Relaxed crystal structures

BiFeO3 (P4mm), relaxed in r2SCAN+U+rVV10:
{"group": "P4mm", "cell": {"a": 3.712, "c": 4.735}, "sites": [["Bi", "1a", 0, 0, 0], ["Fe", "1b", 0.5, 0.5, 0.4332], ["O", "1b", 0.5, 0.5, 0.8202], ["O", "2c", 0.5, 0, 0.287]]}

Na2FeO4 (Cmcm), relaxed in r2SCAN+U+rVV10:
{"group": "Cmcm", "cell": {"a": 5.708, "b": 9.061, "c": 7.098}, "sites": [["Na", "4a", 0, 0, 0], ["Na", "4c", 0, 0.6869, 0.25], ["Fe", "4c", 0, 0.3541, 0.25], ["O", "8g", 0.2344, 0.4606, 0.25], ["O", "8f", 0, 0.2497, 0.0635]]}

BiFeO3 (R-3), relaxed in r2SCAN+U+rVV10:
{"group": "R-3", "cell": {"a": 5.213, "c": 18.65}, "sites": [["Bi", "6c", 0, 0, 0.3884], ["Fe", "6c", 0, 0, 0.1656], ["O", "18f", 0.3317, 0.0212, 0.226]]}

Fe2O2(TeO3) (P-1), relaxed in r2SCAN+U:
{"group": "P-1", "cell": {"a": 5.128, "b": 7.904, "c": 7.118, "alpha": 52.21, "beta": 108.24, "gamma": 109.1}, "sites": [["Fe", "2i", 0.2041, 0.4008, 0.0132], ["Fe", "2i", 0.5951, 0.2085, -0.0134], ["Te", "2i", 0.0748, 0.8138, 0.3722], ["O", "2i", 0.3641, 0.9025, 0.1946], ["O", "2i", 0.9683, 0.0865, 0.21], ["O", "2i", 0.7829, 0.6944, 0.2201], ["O", "2i", 0.5542, 0.3004, 0.1699], ["O", "2i", 0.1582, 0.5158, 0.1803]]}

FeAsO4 (Pnma), relaxed in r2SCAN+U+rVV10:
{"group": "Pnma", "cell": {"a": 10.256, "b": 5.825, "c": 4.884}, "sites": [["Fe", "4c", 0.2704, 0.25, 0.9547], ["As", "4c", 0.0896, 0.25, 0.4076], ["O", "4c", 0.111, 0.25, 0.745], ["O", "4c", 0.4314, 0.25, 0.1665], ["O", "8d", 0.1739, 0.033, 0.2467]]}

FeAsO4 (Pnma), relaxed in r2SCAN+U:
{"group": "Pnma", "cell": {"a": 10.324, "b": 5.871, "c": 4.927}, "sites": [["Fe", "4c", 0.2709, 0.25, 0.964], ["As", "4c", 0.0926, 0.25, 0.4181], ["O", "4c", 0.1136, 0.25, 0.7526], ["O", "4c", 0.4355, 0.25, 0.1572], ["O", "8d", 0.1764, 0.0352, 0.2579]]}

FeVO4 (P-1), relaxed in r2SCAN+U+rVV10:
{"group": "P-1", "cell": {"a": 6.69, "b": 8.045, "c": 9.291, "alpha": 96.82, "beta": 106.38, "gamma": 101.43}, "sites": [["Fe", "2i", 0.7572, 0.6942, 0.4129], ["Fe", "2i", 0.4678, 0.8912, 0.2121], ["Fe", "2i", 0.9724, 0.3052, 0.0149], ["V", "2i", 0.0058, 0.9976, 0.2579], ["V", "2i", 0.2014, 0.6016, 0.3432], ["V", "2i", 0.523, 0.3006, 0.1292], ["O", "2i", 0.6487, 0.4873, 0.2519], ["O", "2i", 0.2576, 0.4351, 0.4225], ["O", "2i", 0.0573, 0.6996, 0.4314], ["O", "2i", 0.1619, 0.0923, 0.4316], ["O", "2i", 0.4515, 0.7398, 0.3606], ["O", "2i", 0.7635, 0.8661, 0.2636], ["O", "2i", 0.5285, 0.1302, 0.223], ["O", "2i", 0.1505, 0.8749, 0.1748], ["O", "2i", 0.3575, 0.731, 0.0182], ["O", "2i", 0.2661, 0.2977, 0.04], ["O", "2i", 0.949, 0.1492, 0.1565], ["O", "2i", 0.0541, 0.5312, 0.1478]]}

FeMoO4 (P-1), relaxed in r2SCAN+U+rVV10:
{"group": "P-1", "cell": {"a": 6.896, "b": 7, "c": 7.074, "alpha": 101.34, "beta": 104.33, "gamma": 84.87}, "sites": [["Fe", "2i", 0.808, 0.1755, 0.4882], ["Fe", "2i", 0.801, 0.7913, 0.1403], ["Mo", "2i", 0.7541, 0.2489, -0.0051], ["Mo", "2i", 0.2542, 0.2739, 0.3974], ["O", "2i", 0.8665, 0.8524, 0.4616], ["O", "2i", 0.1483, 0.222, 0.1382], ["O", "2i", 0.7992, 0.4901, 0.1032], ["O", "2i", 0.5014, 0.7702, 0.1169], ["O", "2i", 0.1216, 0.8155, 0.2089], ["O", "2i", 0.7904, 0.1029, 0.1871], ["O", "2i", 0.2267, 0.5238, 0.4806], ["O", "2i", 0.5036, 0.192, 0.4375]]}

Fe2Cr3O12 (P-1), relaxed in r2SCAN+U+rVV10:
{"group": "P-1", "cell": {"a": 6.532, "b": 8.129, "c": 9.086, "alpha": 96.2, "beta": 106.51, "gamma": 101.22}, "sites": [["Fe", "2i", 0.7409, 0.7119, 0.4037], ["Fe", "2i", 0.9445, 0.2996, 0.0065], ["Cr", "2i", 0.0093, 1.0016, 0.2555], ["Cr", "2i", 0.2016, 0.5946, 0.3506], ["Cr", "2i", 0.5163, 0.3234, 0.1322], ["O", "2i", 0.6276, 0.5115, 0.2499], ["O", "2i", 0.2553, 0.4264, 0.4198], ["O", "2i", 0.0528, 0.6815, 0.438], ["O", "2i", 0.1691, 0.0821, 0.4323], ["O", "2i", 0.4322, 0.7318, 0.3787], ["O", "2i", 0.7873, 0.8699, 0.2614], ["O", "2i", 0.5386, 0.1795, 0.2336], ["O", "2i", 0.1389, 0.8947, 0.1631], ["O", "2i", 0.3502, 0.692, -0.0016], ["O", "2i", 0.2535, 0.3091, 0.0401], ["O", "2i", 0.9421, 0.1565, 0.1674], ["O", "2i", 0.0636, 0.5383, 0.1564]]}

Fe2Mo3O12 (P-1), relaxed in r2SCAN+U+rVV10:
{"group": "P-1", "cell": {"a": 6.791, "b": 8.278, "c": 9.52, "alpha": 95.71, "beta": 108.5, "gamma": 99.79}, "sites": [["Fe", "2i", 0.7315, 0.7136, 0.4111], ["Fe", "2i", 0.9445, 0.3027, 0.0026], ["Mo", "2i", -0.0189, -0.0205, 0.2459], ["Mo", "2i", 0.2021, 0.6074, 0.3474], ["Mo", "2i", 0.5168, 0.3214, 0.1352], ["O", "2i", 0.5937, 0.5158, 0.2593], ["O", "2i", 0.2473, 0.4295, 0.4252], ["O", "2i", 0.0276, 0.6864, 0.4242], ["O", "2i", 0.1358, 0.0945, 0.4216], ["O", "2i", 0.451, 0.7456, 0.4086], ["O", "2i", 0.7505, 0.8615, 0.2635], ["O", "2i", 0.5741, 0.172, 0.2421], ["O", "2i", 0.1368, 0.8427, 0.1955], ["O", "2i", 0.332, 0.6719, -0.0113], ["O", "2i", 0.237, 0.2771, 0.0304], ["O", "2i", 0.9205, 0.1161, 0.1158], ["O", "2i", 0.0759, 0.5237, 0.146]]}

Fe2Cr3O12 (P-1), relaxed in r2SCAN+U:
{"group": "P-1", "cell": {"a": 6.563, "b": 8.234, "c": 9.16, "alpha": 96.25, "beta": 106.6, "gamma": 101.58}, "sites": [["Fe", "2i", 0.7439, 0.7106, 0.404], ["Fe", "2i", 0.947, 0.2991, 0.0055], ["Cr", "2i", 0.0067, -0.0009, 0.2541], ["Cr", "2i", 0.2013, 0.5935, 0.3488], ["Cr", "2i", 0.5184, 0.3257, 0.1325], ["O", "2i", 0.6286, 0.5122, 0.2495], ["O", "2i", 0.2468, 0.4275, 0.4199], ["O", "2i", 0.0534, 0.6831, 0.4325], ["O", "2i", 0.1638, 0.0893, 0.4282], ["O", "2i", 0.4355, 0.7262, 0.3799], ["O", "2i", 0.786, 0.8711, 0.2646], ["O", "2i", 0.5388, 0.1843, 0.2336], ["O", "2i", 0.1375, 0.887, 0.1703], ["O", "2i", 0.3445, 0.6907, -0.0059], ["O", "2i", 0.256, 0.3102, 0.0393], ["O", "2i", 0.9396, 0.1441, 0.1554], ["O", "2i", 0.0671, 0.5364, 0.1553]]}

Fe2Cr3O12 (Pbcn), relaxed in r2SCAN+U+rVV10:
{"group": "Pbcn", "cell": {"a": 12.104, "b": 8.948, "c": 8.939}, "sites": [["Fe", "8d", 0.121, 0.2487, 0.0418], ["Cr", "4c", 0, 0.9755, 0.25], ["Cr", "8d", 0.1479, 0.4095, 0.3769], ["O", "8d", 0.0245, 0.3428, 0.4075], ["O", "8d", 0.0471, 0.1279, 0.8867], ["O", "8d", 0.0993, 0.0834, 0.1886], ["O", "8d", 0.1477, 0.4078, 0.8947], ["O", "8d", 0.1871, 0.3691, 0.2062], ["O", "8d", 0.2334, 0.3363, 0.4983]]}

Fe2Cr3O12 (P21/c), relaxed in r2SCAN+U+rVV10:
{"group": "P2_1/c", "cell": {"a": 8.66, "b": 8.98, "c": 14.731, "beta": 125}, "sites": [["Fe", "4e", 0.1264, 0.0337, 0.3785], ["Fe", "4e", 0.3715, 0.0291, 0.1182], ["Cr", "4e", 0.0367, 0.6185, 0.6428], ["Cr", "4e", 0.2522, 0.124, 0.6492], ["Cr", "4e", 0.4548, 0.7491, 0.9876], ["O", "4e", 0.0309, 0.7159, 0.1871], ["O", "4e", 0.1107, 0.0036, 0.2419], ["O", "4e", 0.1119, 0.0772, 0.6851], ["O", "4e", 0.1527, 0.0823, 0.5192], ["O", "4e", 0.1788, 0.0767, 0.9606], ["O", "4e", 0.1799, 0.6154, 0.6035], ["O", "4e", 0.2558, 0.6615, 0.9375], ["O", "4e", 0.2877, 0.1955, 0.167], ["O", "4e", 0.37, 0.1318, 0.4429], ["O", "4e", 0.4518, 0.032, 0.7261], ["O", "4e", 0.4567, 0.6789, 0.3857], ["O", "4e", 0.4803, 0.6201, 0.5726]]}
